Relaxed structures from a DFT study of Mo substituting for Ni at the Σ3 (112)[1-10] symmetric tilt grain boundary in CsCl-type NiAl

They can include metastable forms and reference structures, such as a clean host or a free molecule. Learned potentials proposed many of the starting structures, and made any amorphous part.

A periodic cell (Al64MoNi63), relaxed in r2SCAN:
128
Lattice="11.455 0 0 0 11.455 0 0 0 11.455" pbc="T T T"
Al 4.308 1.437 1.434
Al 7.148 1.436 1.433
Al 1.437 4.307 1.433
Al 4.302 4.3 1.436
Al 7.154 4.302 1.436
Al 10.018 4.308 1.434
Al 1.438 7.146 1.434
Al 10.018 7.148 1.433
Al 4.301 7.154 1.436
Al 7.154 7.154 1.436
Al 4.308 10.018 1.434
Al 7.147 10.018 1.434
Al 1.471 1.473 1.465
Al 9.985 1.469 1.465
Al 1.471 9.985 1.466
Al 9.986 9.985 1.465
Ni 0 0.002 2.895
Ni 2.887 0.001 2.883
Ni 5.728 0 2.88
Ni 8.568 -0.001 2.884
Ni -0.001 2.887 2.883
Ni 2.871 2.872 2.867
Ni 5.73 2.866 2.864
Ni 8.585 2.87 2.866
Ni -0.001 5.728 2.88
Ni 2.868 5.726 2.864
Ni 5.728 5.727 2.87
Ni 8.589 5.728 2.864
Ni 0 8.568 2.883
Ni 2.871 8.584 2.867
Ni 5.727 8.588 2.864
Ni 8.585 8.585 2.867
Al 1.437 1.436 4.303
Al 4.301 1.44 4.297
Al 7.155 1.44 4.298
Al 10.018 1.437 4.304
Al 1.439 4.3 4.298
Al 4.3 4.298 4.295
Al 7.157 4.299 4.295
Al 10.015 4.301 4.298
Al 1.44 7.154 4.297
Al 4.299 7.156 4.295
Al 7.157 7.156 4.295
Al 10.016 7.154 4.297
Al 1.437 10.019 4.303
Al 4.301 10.016 4.297
Al 7.154 10.015 4.297
Al 10.019 10.019 4.303
Ni 0 0 5.724
Ni 2.883 0.001 5.723
Ni 5.728 0 5.724
Ni 8.572 -0.001 5.724
Ni -0.001 2.882 5.724
Ni 2.868 2.867 5.724
Ni 5.729 2.872 5.724
Ni 8.589 2.867 5.725
Ni 0 5.728 5.724
Ni 2.873 5.726 5.723
Ni 5.728 5.728 5.724
Ni 8.583 5.729 5.724
Ni 0.001 8.573 5.724
Ni 2.867 8.588 5.723
Ni 5.727 8.583 5.723
Ni 8.588 8.588 5.723
Al 1.437 1.436 7.144
Al 10.019 1.436 7.144
Al 1.44 4.301 7.15
Al 1.44 7.154 7.15
Al 10.017 7.155 7.15
Al 1.438 10.018 7.143
Al 4.301 10.015 7.149
Al 10.018 10.019 7.144
Al 4.301 1.44 7.15
Al 7.155 1.439 7.15
Al 4.299 4.299 7.153
Al 7.157 4.298 7.152
Al 10.016 4.301 7.15
Al 4.298 7.156 7.152
Al 7.156 7.157 7.152
Al 7.154 10.015 7.15
Ni 2.888 0 8.563
Ni 5.728 -0.001 8.567
Ni 8.568 -0.001 8.564
Ni 0.001 2.887 8.564
Ni 2.87 2.87 8.581
Ni 5.729 2.867 8.584
Ni 8.584 2.871 8.58
Ni 0.001 5.728 8.568
Ni 2.867 5.727 8.584
Ni 5.727 5.728 8.578
Ni 8.588 5.729 8.584
Ni 0.002 8.568 8.564
Ni 2.871 8.584 8.581
Ni 5.726 8.588 8.583
Ni 8.585 8.583 8.58
Ni 0 11.453 8.552
Al 4.308 1.437 10.014
Al 7.148 1.437 10.014
Al 1.47 1.47 9.983
Al 9.984 1.47 9.98
Al 1.437 4.307 10.014
Al 4.302 4.301 10.011
Al 7.154 4.301 10.011
Al 10.018 4.309 10.013
Al 1.437 7.147 10.014
Al 10.019 7.148 10.014
Al 4.301 7.153 10.011
Al 7.154 7.155 10.012
Al 1.471 9.986 9.982
Al 4.308 10.019 10.014
Al 7.147 10.018 10.013
Al 9.985 9.982 9.982
Ni 2.888 2.887 11.45
Ni 8.552 11.453 11.45
Mo 0 0 11.451
Ni 2.903 0.002 11.453
Ni 5.728 0 11.451
Ni 5.728 2.882 11.451
Ni 8.569 2.887 11.451
Ni 11.452 2.904 11.45
Ni 0 5.728 11.451
Ni 2.883 5.727 11.45
Ni 5.728 5.728 11.451
Ni 8.572 5.728 11.452
Ni 0.003 8.551 11.452
Ni 2.887 8.568 11.451
Ni 5.728 8.572 11.452
Ni 8.568 8.568 11.452

A periodic cell (Al88MoNi87), relaxed in r2SCAN with the first 24 atoms held:
176
Lattice="8.0999 4.9602 0 -8.0999 4.9602 0 0 0 25.9508" pbc="T T T"
Al -1.013 0.835 0
Ni -5.063 3.319 0
Ni -1.013 3.319 0
Ni 3.037 3.319 0
Al -5.063 5.794 0
Al -1.012 5.795 0
Al 3.037 5.795 0
Ni -1.012 8.279 0
Al -3.038 2.48 1.306
Al 1.012 2.48 1.306
Ni -7.088 4.926 1.26
Ni -3.038 4.926 1.26
Ni 1.012 4.926 1.26
Ni 5.063 4.926 1.26
Al -3.037 7.44 1.306
Al 1.012 7.44 1.306
Al -3.038 2.48 24.645
Al 1.012 2.48 24.645
Al -3.037 7.44 24.645
Al 1.012 7.44 24.645
Ni -7.088 4.926 24.691
Ni -3.038 4.926 24.691
Ni 1.012 4.926 24.691
Ni 5.063 4.926 24.691
Ni -1.013 1.646 2.351
Al -5.064 4.137 2.376
Al -1.011 4.137 2.377
Al 3.038 4.138 2.38
Ni -5.064 6.606 2.351
Ni -1.012 6.606 2.351
Ni 3.037 6.606 2.35
Al -1.013 9.098 2.381
Al 1.01 0.832 3.558
Ni -3.037 3.331 3.566
Ni 1.012 3.328 3.577
Ni 5.062 3.328 3.581
Al -3.039 5.793 3.553
Al 1.014 5.792 3.557
Al 5.062 5.79 3.555
Ni 1.013 8.29 3.577
Al -1.014 2.491 4.715
Al 3.035 2.492 4.718
Ni -5.063 4.977 4.718
Ni -1.013 4.977 4.718
Ni 3.038 4.975 4.731
Ni 7.086 4.975 4.73
Al -1.01 7.452 4.718
Al 3.038 7.451 4.714
Ni 1.008 1.682 5.879
Al -3.038 4.146 5.885
Al 1.011 4.153 5.901
Al 5.062 4.151 5.907
Ni -3.038 6.637 5.872
Ni 1.017 6.641 5.877
Ni 5.062 6.636 5.866
Al 1.014 9.114 5.901
Al -5.066 5.792 7.043
Al -1.009 5.792 7.043
Al -1.018 0.83 7.057
Ni -5.056 3.304 7.071
Ni -1.019 3.305 7.073
Ni 3.034 3.306 7.077
Al 3.043 5.79 7.057
Ni -1.008 8.267 7.077
Al -3.038 2.474 8.224
Al 1.003 2.499 8.238
Ni -7.087 4.975 8.227
Ni -3.037 4.95 8.198
Ni 1.012 4.975 8.228
Al -3.037 7.446 8.227
Al 1.023 7.46 8.236
Ni 5.063 4.942 8.257
Ni -1.016 1.651 9.385
Al -5.064 4.145 9.386
Al -1.011 4.146 9.387
Al 3.026 4.149 9.405
Ni -5.08 6.618 9.358
Ni -0.994 6.618 9.358
Ni 3.04 6.61 9.384
Al -1 9.109 9.404
Al -3.037 5.786 10.488
Al 1.015 0.851 10.578
Ni -3.037 3.302 10.569
Ni 5.063 3.329 10.595
Ni 0.988 3.353 10.63
Al 1.011 5.811 10.577
Al 5.062 5.789 10.579
Ni 1.037 8.313 10.628
Al -1.021 2.491 11.661
Al 2.997 2.517 11.658
Ni -5.052 4.993 11.694
Ni -1.022 4.993 11.696
Ni 3.028 5.03 11.709
Ni 7.098 5.03 11.707
Al -0.973 7.478 11.658
Al 3.044 7.452 11.66
Ni 0.973 1.654 12.974
Al -3.037 4.007 12.975
Al 5.063 4.134 12.974
Al 0.993 4.152 12.976
Mo -3.039 6.514 12.975
Ni 1.047 6.613 12.973
Ni 5.06 6.566 12.973
Al 1.031 9.112 12.974
Ni 3.028 5.026 14.241
Ni 7.096 5.027 14.24
Al -1.021 2.489 14.29
Al 2.996 2.514 14.293
Ni -5.052 4.99 14.253
Ni -1.024 4.99 14.255
Al 3.044 7.448 14.289
Al -0.973 7.474 14.292
Ni 0.987 3.351 15.32
Ni 1.037 8.311 15.319
Al 1.014 0.849 15.372
Ni -3.039 3.3 15.381
Ni 5.062 3.329 15.354
Al 1.01 5.81 15.372
Al 5.062 5.788 15.37
Al -3.038 5.784 15.463
Al 3.025 4.148 16.545
Al -1 9.108 16.545
Ni -1.016 1.649 16.566
Al -5.065 4.144 16.563
Al -1.012 4.144 16.563
Ni -5.082 6.616 16.593
Ni -0.995 6.617 16.592
Ni 3.04 6.61 16.565
Al -3.038 2.473 17.725
Al 1.002 2.498 17.713
Ni 5.063 4.941 17.693
Ni -7.086 4.975 17.723
Ni 1.012 4.974 17.723
Al -3.037 7.445 17.723
Al 1.022 7.458 17.712
Ni -3.038 4.95 17.753
Al -1.018 0.829 18.893
Ni -5.056 3.303 18.879
Ni -1.019 3.304 18.879
Ni 3.034 3.306 18.873
Al -5.066 5.791 18.907
Al -1.009 5.791 18.907
Al 3.043 5.789 18.893
Ni -1.008 8.266 18.873
Al 5.062 4.15 20.043
Al 1.01 4.152 20.05
Al 1.014 9.112 20.05
Ni 1.007 1.68 20.072
Al -3.038 4.145 20.065
Ni -3.038 6.635 20.078
Ni 1.016 6.641 20.072
Ni 5.062 6.635 20.084
Al -1.014 2.49 21.236
Al 3.035 2.491 21.233
Ni -5.063 4.976 21.232
Ni -1.013 4.976 21.232
Ni 3.038 4.974 21.219
Ni 7.086 4.975 21.22
Al -1.011 7.451 21.233
Al 3.038 7.45 21.236
Al 1.01 0.831 22.393
Ni -3.038 3.329 22.384
Ni 1.012 3.328 22.374
Ni 5.062 3.326 22.37
Al -3.038 5.792 22.397
Al 1.014 5.791 22.393
Al 5.062 5.789 22.395
Ni 1.013 8.288 22.373
Ni -1.013 1.646 23.601
Al -5.065 4.137 23.574
Al -1.012 4.137 23.574
Al 3.037 4.137 23.57
Ni -5.064 6.606 23.6
Ni -1.012 6.606 23.599
Ni 3.037 6.606 23.6
Al -1.013 9.097 23.57

A periodic cell (Al88MoNi87), relaxed in r2SCAN with the first 24 atoms held:
176
Lattice="8.0999 4.9602 0 -8.0999 4.9602 0 0 0 25.9508" pbc="T T T"
Al -1.013 0.835 0
Ni -5.063 3.319 0
Ni -1.013 3.319 0
Ni 3.037 3.319 0
Al -5.063 5.794 0
Al -1.012 5.795 0
Al 3.037 5.795 0
Ni -1.012 8.279 0
Al -3.038 2.48 1.306
Al 1.012 2.48 1.306
Ni -7.088 4.926 1.26
Ni -3.038 4.926 1.26
Ni 1.012 4.926 1.26
Ni 5.063 4.926 1.26
Al -3.037 7.44 1.306
Al 1.012 7.44 1.306
Al -3.038 2.48 24.645
Al 1.012 2.48 24.645
Al -3.037 7.44 24.645
Al 1.012 7.44 24.645
Ni -7.088 4.926 24.691
Ni -3.038 4.926 24.691
Ni 1.012 4.926 24.691
Ni 5.063 4.926 24.691
Ni -1.013 1.648 2.345
Ni -1.013 6.606 2.349
Al -5.063 4.14 2.383
Al -1.013 4.137 2.378
Al 3.037 4.14 2.383
Ni -5.062 6.609 2.352
Ni 3.036 6.609 2.353
Al -1.013 9.097 2.379
Al 1.012 0.831 3.557
Ni -3.035 3.328 3.575
Ni 1.01 3.328 3.576
Ni 5.061 3.329 3.576
Al -3.039 5.791 3.555
Al 1.012 5.791 3.556
Al 5.062 5.792 3.557
Ni 1.014 8.289 3.577
Al -1.013 2.488 4.715
Al 3.036 2.496 4.721
Ni -5.063 4.982 4.734
Ni -1.014 4.973 4.723
Ni 3.036 4.982 4.734
Ni 7.087 4.971 4.718
Al -1.013 7.45 4.716
Al 3.038 7.457 4.722
Ni 1.011 1.678 5.877
Al -3.038 4.149 5.899
Al 1.011 4.149 5.898
Al 5.063 4.149 5.899
Ni -3.038 6.636 5.872
Ni 1.012 6.635 5.873
Ni 5.063 6.638 5.877
Al 1.012 9.108 5.899
Al -1.013 0.816 7.035
Al -1.013 5.782 7.044
Ni -5.061 3.321 7.085
Ni -1.014 3.289 7.082
Ni 3.036 3.321 7.086
Al -5.063 5.807 7.062
Al 3.038 5.807 7.062
Ni -1.013 8.241 7.085
Al -3.039 2.492 8.236
Al 1.013 2.493 8.236
Ni -7.084 4.968 8.22
Ni -3.037 4.97 8.216
Ni 1.011 4.97 8.216
Ni 5.058 4.968 8.221
Al -3.045 7.453 8.236
Al 1.019 7.454 8.236
Ni -1.013 1.604 9.339
Al -1.014 4.12 9.388
Al -5.06 4.176 9.404
Al 3.033 4.176 9.405
Ni -1.013 6.594 9.359
Ni -5.08 6.653 9.413
Ni 3.054 6.652 9.413
Al -1.012 9.091 9.379
Al 1.01 0.847 10.571
Ni -3.061 3.334 10.616
Ni 1.033 3.333 10.617
Ni 5.047 3.368 10.59
Al -3.063 5.826 10.573
Al 1.036 5.826 10.574
Al 5.064 5.808 10.571
Ni 1.028 8.327 10.591
Al -1.015 2.404 11.62
Al -1.013 7.501 11.626
Al 3.048 2.522 11.683
Ni -5.089 5.041 11.727
Ni 3.063 5.039 11.727
Ni 7.088 4.978 11.681
Al 3.026 7.481 11.683
Mo -1.014 4.958 11.874
Ni 1.025 1.636 12.972
Al -3.154 4.116 13.035
Al 1.126 4.116 13.036
Al 5.06 4.137 12.976
Ni -3.085 6.622 13.002
Ni 1.057 6.622 13.002
Ni 5.044 6.596 12.973
Al 1.013 9.097 12.976
Al -1.014 2.558 14.233
Ni 7.086 5.038 14.208
Al -1.013 7.44 14.248
Al 3.036 2.474 14.304
Ni -5.08 4.99 14.278
Ni -1.013 5.025 14.344
Ni 3.052 4.99 14.278
Al 3.036 7.435 14.304
Ni 5.068 3.334 15.327
Ni 1.005 8.295 15.328
Al 0.998 0.844 15.364
Ni -3.047 3.317 15.377
Ni 1.02 3.316 15.377
Al -3.05 5.806 15.391
Al 1.024 5.805 15.391
Al 5.074 5.804 15.364
Ni -1.014 1.665 16.533
Al -1.013 9.11 16.521
Al -5.075 4.13 16.56
Al -1.013 4.142 16.592
Al 3.048 4.13 16.559
Ni -5.076 6.593 16.585
Ni -1.013 6.622 16.562
Ni 3.048 6.593 16.585
Al -3.032 2.479 17.727
Al 1.006 2.479 17.727
Ni -7.098 4.957 17.71
Ni -3.056 4.958 17.729
Ni 1.03 4.957 17.729
Ni 5.072 4.958 17.71
Al -3.039 7.444 17.709
Al 1.013 7.443 17.71
Ni -1.013 8.261 18.844
Al -1.013 0.831 18.885
Ni -5.063 3.293 18.875
Ni -1.012 3.302 18.888
Ni 3.037 3.292 18.876
Al -5.073 5.782 18.903
Al -1.013 5.79 18.893
Al 3.046 5.782 18.903
Al 5.066 4.145 20.043
Al 1.007 9.105 20.044
Ni 1.008 1.671 20.083
Al -3.04 4.146 20.054
Al 1.013 4.146 20.054
Ni -3.043 6.634 20.073
Ni 1.016 6.634 20.074
Ni 5.066 6.632 20.083
Al -1.013 2.489 21.238
Al 3.037 2.488 21.235
Ni -5.068 4.972 21.224
Ni -1.013 4.977 21.223
Ni 3.041 4.971 21.224
Ni 7.087 4.974 21.217
Al 3.037 7.448 21.235
Al -1.013 7.451 21.221
Al 1.009 0.828 22.396
Ni -3.04 3.328 22.377
Ni 1.014 3.327 22.378
Ni 5.064 3.327 22.372
Al -3.039 5.79 22.393
Al 1.013 5.79 22.394
Al 5.064 5.789 22.396
Ni 1.01 8.287 22.372
Ni -1.013 1.648 23.605
Al -5.064 4.136 23.571
Al -1.013 4.138 23.571
Al 3.038 4.136 23.571
Ni -5.063 6.605 23.601
Ni -1.013 6.607 23.593
Ni 3.037 6.605 23.601
Al -1.013 9.098 23.568

A periodic cell (Al88MoNi87), relaxed in r2SCAN with the first 24 atoms held:
176
Lattice="8.0999 4.9602 0 -8.0999 4.9602 0 0 0 25.9508" pbc="T T T"
Al -1.013 0.835 0
Ni -5.063 3.319 0
Ni -1.013 3.319 0
Ni 3.037 3.319 0
Al -5.063 5.794 0
Al -1.012 5.795 0
Al 3.037 5.795 0
Ni -1.012 8.279 0
Al -3.038 2.48 1.306
Al 1.012 2.48 1.306
Ni -7.088 4.926 1.26
Ni -3.038 4.926 1.26
Ni 1.012 4.926 1.26
Ni 5.063 4.926 1.26
Al -3.037 7.44 1.306
Al 1.012 7.44 1.306
Al -3.038 2.48 24.645
Al 1.012 2.48 24.645
Al -3.037 7.44 24.645
Al 1.012 7.44 24.645
Ni -7.088 4.926 24.691
Ni -3.038 4.926 24.691
Ni 1.012 4.926 24.691
Ni 5.063 4.926 24.691
Ni -5.062 6.607 2.346
Ni -1.014 6.606 2.346
Ni -1.014 1.648 2.352
Al -5.062 4.137 2.379
Al -1.013 4.137 2.379
Al 3.037 4.139 2.38
Ni 3.038 6.608 2.351
Al -1.012 9.1 2.38
Al -3.038 5.789 3.547
Al 1.012 0.835 3.554
Ni -3.037 3.326 3.573
Ni 1.008 3.332 3.58
Ni 5.062 3.33 3.574
Al 1.012 5.794 3.554
Al 5.062 5.794 3.562
Ni 1.017 8.293 3.58
Al -1.019 2.492 4.721
Al 3.035 2.494 4.707
Ni -5.058 4.98 4.72
Ni -1.018 4.98 4.722
Ni 3.033 4.977 4.728
Ni 7.092 4.976 4.729
Al -1.011 7.454 4.707
Al 3.043 7.452 4.721
Ni 1.012 1.69 5.869
Al -3.038 4.143 5.893
Al 1.002 4.163 5.903
Al 5.062 4.151 5.892
Ni -3.038 6.632 5.855
Ni 1.012 6.65 5.869
Ni 5.061 6.618 5.913
Al 1.023 9.123 5.902
Ni 3.022 3.314 7.049
Al -5.061 5.798 7.043
Al -1.015 5.799 7.043
Ni -0.997 8.276 7.049
Al -1 0.841 7.057
Ni -5.061 3.312 7.08
Ni -1.015 3.313 7.081
Al 3.023 5.801 7.057
Al -3.038 2.494 8.245
Al 1.008 2.506 8.234
Ni -3.038 4.949 8.208
Ni -7.056 4.997 8.246
Ni 0.979 4.997 8.248
Ni 5.061 4.981 8.214
Al -3.038 7.43 8.174
Al 1.015 7.467 8.234
Ni -1.001 1.678 9.389
Al -5.054 4.151 9.407
Al -1.023 4.152 9.408
Al 2.979 4.172 9.385
Ni -5.081 6.606 9.376
Ni -0.996 6.607 9.377
Ni 3.023 6.638 9.389
Al -0.955 9.132 9.385
Al 1.013 0.837 10.594
Ni -3.038 3.329 10.633
Ni 0.977 3.329 10.623
Mo 5.061 3.33 10.591
Al -3.039 5.747 10.589
Al 1.01 5.797 10.595
Al 5.062 5.861 10.595
Ni 1.046 8.288 10.623
Al -1.019 2.493 11.686
Al 2.974 2.466 11.699
Ni -5.067 4.976 11.73
Ni -1.009 4.976 11.731
Ni 3.017 5.022 11.746
Ni 7.107 5.023 11.745
Al -0.952 7.427 11.7
Al 3.041 7.453 11.686
Ni 0.991 1.643 12.977
Al -3.039 4.132 13.007
Al 1.005 4.134 12.994
Al 5.062 4.139 13.037
Ni -3.04 6.588 13.002
Ni 1.029 6.602 12.977
Ni 5.059 6.622 12.999
Al 1.017 9.095 12.993
Ni -5.064 5.003 14.25
Al -1.021 2.486 14.3
Al 3.037 2.482 14.313
Ni -1.014 5.004 14.251
Ni 3.027 4.999 14.266
Ni 7.096 5 14.265
Al -1.016 7.443 14.314
Al 3.043 7.447 14.3
Ni 1.006 3.328 15.34
Ni 1.017 8.289 15.339
Al 1.014 0.837 15.38
Ni -3.039 3.321 15.37
Ni 5.06 3.322 15.374
Al -3.039 5.791 15.376
Al 1.008 5.797 15.38
Al 5.062 5.792 15.378
Ni -1.013 1.643 16.576
Al -5.065 4.141 16.552
Al -1.012 4.141 16.552
Al 3.031 4.14 16.559
Ni -5.061 6.601 16.582
Ni -1.017 6.601 16.582
Ni 3.035 6.603 16.575
Al -1.008 9.1 16.558
Al -3.038 2.476 17.72
Al 1.012 2.482 17.715
Ni -7.087 4.959 17.728
Ni -3.038 4.953 17.721
Ni 1.011 4.959 17.728
Ni 5.062 4.951 17.722
Al -3.038 7.438 17.724
Al 1.011 7.442 17.714
Al -1.013 0.823 18.9
Ni -5.063 3.294 18.867
Ni -1.013 3.294 18.868
Ni 3.036 3.295 18.876
Al -5.063 5.782 18.903
Al -1.014 5.782 18.903
Al 3.036 5.783 18.9
Ni -1.011 8.255 18.876
Al -3.038 4.143 20.05
Ni 1.012 1.673 20.079
Al 1.01 4.145 20.051
Al 5.062 4.144 20.051
Ni -3.039 6.63 20.08
Ni 1.011 6.633 20.079
Ni 5.061 6.631 20.077
Al 1.013 9.105 20.051
Al -1.014 2.488 21.233
Al 3.037 2.487 21.236
Ni -5.062 4.972 21.227
Ni -1.015 4.972 21.227
Ni 3.036 4.972 21.224
Ni 7.087 4.972 21.225
Al -1.013 7.447 21.235
Al 3.037 7.448 21.233
Al 1.012 0.829 22.396
Ni -3.038 3.327 22.375
Ni 1.012 3.326 22.374
Ni 5.062 3.327 22.376
Al -3.039 5.789 22.397
Al 1.012 5.789 22.396
Al 5.062 5.789 22.395
Ni 1.013 8.286 22.374
Ni -1.013 1.645 23.601
Al -5.063 4.137 23.572
Al -1.013 4.136 23.572
Al 3.037 4.137 23.572
Ni -5.063 6.607 23.602
Ni -1.012 6.607 23.602
Ni 3.037 6.606 23.6
Al -1.012 9.097 23.571

A periodic cell (Al88MoNi87), relaxed in r2SCAN with the first 24 atoms held:
176
Lattice="8.0999 4.9602 0 -8.0999 4.9602 0 0 0 25.9508" pbc="T T T"
Al -1.013 0.835 0
Ni -5.063 3.319 0
Ni -1.013 3.319 0
Ni 3.037 3.319 0
Al -5.063 5.794 0
Al -1.012 5.795 0
Al 3.037 5.795 0
Ni -1.012 8.279 0
Al -3.038 2.48 1.306
Al 1.012 2.48 1.306
Ni -7.088 4.926 1.26
Ni -3.038 4.926 1.26
Ni 1.012 4.926 1.26
Ni 5.063 4.926 1.26
Al -3.037 7.44 1.306
Al 1.012 7.44 1.306
Al -3.038 2.48 24.645
Al 1.012 2.48 24.645
Al -3.037 7.44 24.645
Al 1.012 7.44 24.645
Ni -7.088 4.926 24.691
Ni -3.038 4.926 24.691
Ni 1.012 4.926 24.691
Ni 5.063 4.926 24.691
Ni -1.013 1.646 2.346
Ni -1.013 6.608 2.347
Al -5.062 4.142 2.377
Al -1.013 4.136 2.369
Al 3.037 4.142 2.377
Ni -5.066 6.611 2.355
Ni 3.04 6.612 2.355
Al -1.012 9.103 2.386
Al -3.04 5.796 3.546
Al 1.013 5.797 3.546
Al 1.004 0.835 3.559
Ni -3.031 3.335 3.571
Ni 1.006 3.335 3.572
Ni 5.056 3.334 3.575
Al 5.069 5.795 3.559
Ni 1.019 8.293 3.576
Al -1.013 2.489 4.714
Al 3.026 2.509 4.718
Ni -5.061 4.994 4.718
Ni -1.013 4.972 4.7
Ni 3.036 4.994 4.719
Al -1.013 7.457 4.705
Al 3.049 7.469 4.717
Ni 7.087 4.962 4.766
Ni -3.055 6.652 5.845
Ni 1.03 6.654 5.845
Ni 1.011 1.69 5.879
Al -3.035 4.16 5.891
Al 1.009 4.16 5.891
Al 5.047 4.166 5.901
Ni 5.063 6.65 5.879
Al 1.028 9.127 5.901
Al -1.013 5.782 6.982
Ni -1.013 8.303 7.044
Al -1.013 0.847 7.066
Ni -5.028 3.339 7.096
Ni -1.013 3.297 7.075
Ni 3.002 3.34 7.097
Al -5.066 5.813 7.053
Al 3.041 5.813 7.053
Ni -7.074 4.998 8.233
Ni -3.057 4.963 8.218
Ni 1.031 4.963 8.219
Ni 5.049 4.997 8.233
Al -3.099 7.481 8.211
Al 1.073 7.482 8.212
Al -3.033 2.497 8.252
Al 1.007 2.497 8.252
Ni -1.013 1.659 9.412
Al -5.057 4.143 9.421
Al -1.013 4.098 9.434
Al 3.032 4.143 9.421
Ni -5.086 6.604 9.406
Mo -1.013 6.626 9.368
Ni 3.06 6.603 9.407
Al -1.012 9.164 9.427
Al 1.008 0.83 10.61
Ni -3.051 3.295 10.649
Ni 1.026 3.294 10.649
Ni 5.045 3.331 10.634
Al -3.067 5.772 10.636
Al 1.041 5.772 10.636
Al 5.066 5.79 10.61
Ni 1.03 8.291 10.636
Al -1.013 2.5 11.703
Al 3.041 2.465 11.697
Ni -5.084 4.967 11.719
Ni 3.058 4.966 11.717
Al 3.033 7.426 11.697
Al -1.013 7.476 11.739
Ni -1.012 4.994 11.771
Ni 7.087 5.038 11.757
Ni 1.013 1.636 13.001
Al -3.043 4.118 13.004
Al 1.016 4.118 13.004
Al 5.057 4.119 13.002
Ni -3.048 6.592 13.033
Ni 1.017 6.592 13.031
Ni 5.057 6.596 13.001
Al 1.017 9.08 13.002
Al -1.014 2.468 14.307
Al 3.032 2.479 14.308
Ni -5.065 4.991 14.263
Ni -1.014 4.976 14.269
Ni 3.038 4.991 14.262
Ni 7.086 4.979 14.253
Al -1.014 7.424 14.321
Al 3.04 7.439 14.308
Al 1.009 0.818 15.381
Ni -3.036 3.307 15.357
Ni 1.01 3.308 15.358
Ni 5.058 3.313 15.359
Al -3.039 5.775 15.39
Al 1.012 5.776 15.389
Al 5.064 5.778 15.38
Ni 1.015 8.273 15.359
Ni -1.014 1.628 16.582
Al -5.063 4.128 16.558
Al -1.013 4.124 16.563
Al 3.036 4.129 16.558
Ni -5.066 6.591 16.577
Ni -1.014 6.588 16.585
Ni 3.038 6.591 16.576
Al -1.013 9.087 16.557
Al -3.038 2.469 17.72
Al 1.011 2.469 17.72
Ni -7.088 4.944 17.728
Ni -3.039 4.943 17.733
Ni 1.013 4.943 17.732
Ni 5.061 4.944 17.727
Al -3.04 7.429 17.721
Al 1.013 7.429 17.721
Al -1.013 0.812 18.903
Ni -5.062 3.286 18.875
Ni -1.013 3.285 18.878
Ni 3.036 3.286 18.875
Al -5.064 5.774 18.902
Al -1.014 5.773 18.905
Al 3.037 5.774 18.902
Ni -1.013 8.244 18.872
Ni 1.011 1.664 20.079
Al -3.039 4.137 20.055
Al 1.012 4.137 20.055
Al 5.062 4.137 20.052
Ni -3.04 6.625 20.082
Ni 1.013 6.625 20.082
Ni 5.062 6.624 20.079
Al 1.011 9.097 20.053
Al -1.013 2.481 21.237
Al 3.036 2.483 21.236
Ni -5.064 4.968 21.228
Ni -1.014 4.966 21.228
Ni 3.037 4.968 21.228
Ni 7.086 4.966 21.227
Al -1.013 7.442 21.235
Al 3.037 7.443 21.236
Al 1.012 0.825 22.397
Ni -3.038 3.323 22.376
Ni 1.012 3.322 22.376
Ni 5.062 3.324 22.375
Al -3.038 5.786 22.398
Al 1.012 5.785 22.397
Al 5.062 5.786 22.397
Ni 1.012 8.283 22.375
Ni -1.013 1.644 23.602
Al -5.063 4.135 23.572
Al -1.013 4.135 23.573
Al 3.037 4.135 23.573
Ni -5.062 6.604 23.603
Ni -1.013 6.604 23.601
Ni 3.037 6.604 23.602
Al -1.013 9.095 23.572
